Computed properties of NaGaGeSe4 (I-4)

NaGaGeSe4 was derived from AgGaGeSe4 (I-4; itself a constructed crystal) by replacing Ag by Na.

PBEsol: plane-wave DFT (GPAW), gave the structure
HSE06: hybrid DFT (VASP), relaxed for itself
MACE-MPA-0: machine-learned potential, relaxed for itself

Computing times, on virtual CPUs of a shared Intel Xeon server
Method | k-points | One run
PBEsol (GPAW) | 6×6×6 | 1.7 min on 2 CPUs
r2SCAN (VASP) | 6×6×6 | not given
r2SCANh (VASP) | 3×3×3 | not given
HSE06 (VASP) | 3×3×3 | not given
MACE-MPA-0 | n/a | under 1 s on 1 CPU
One run is the wall time to compute the 7-atom cell from scratch, at fixed geometry with those k-points, plus any analysis of its bands, orbitals and charges, which differs between methods. Semilocal runs correct the energies, forces and stresses of r2SCANh (VASP) and HSE06 (VASP) for a coarse k-mesh, and a single run's time leaves them out.

The cell's proportions changed by 32% as it relaxed. The HSE06 k-mesh is coarse, which can put its gap about 0.05 eV off.

The crystal is tetragonal (I-4). Its primitive cell in JSON:
{"lattice_angstrom": [[-3.2116, 3.2116, 4.5217], [3.2116, -3.2116, 4.5217], [3.2116, 3.2116, -4.5217]], "species": ["Ga", "Ge", "Se", "Se", "Se", "Se", "Na"], "fractional": [[0.25, 0.75, 0.5], [0.5, 0.5, 0.0], [0.4268, 0.8586, 0.9906], [0.1414, 0.1321, 0.5682], [0.8679, 0.4361, 0.0094], [0.5639, 0.5732, 0.4318], [0.0, 0.0, 0.0]]}

At 0 K, PBEsol finds no imaginary vibration at the zone centre.

Property | PBEsol | HSE06 | MACE-MPA-0
Band gap (eV) | 1.95 | 3.12 | n/a
Formation energy (eV/atom) | −0.579 | −0.709 | −0.627
Volume per atom (Å³) | 26.65 | 27.68 | 27.56
Bulk modulus (GPa) | 21 | n/a | 21
Harmonic-mean electron mass (m_e) | 0.603 | n/a | n/a
Harmonic-mean hole mass (m_e) | 1.19 | 0.86 | n/a

In PBEsol the gap is indirect; the valence edge is mainly Se p; the conduction edge is mainly Se p and Ge s. GAM in the program VASP disagrees on the harmonic-mean electron mass, giving 0.289 m_e.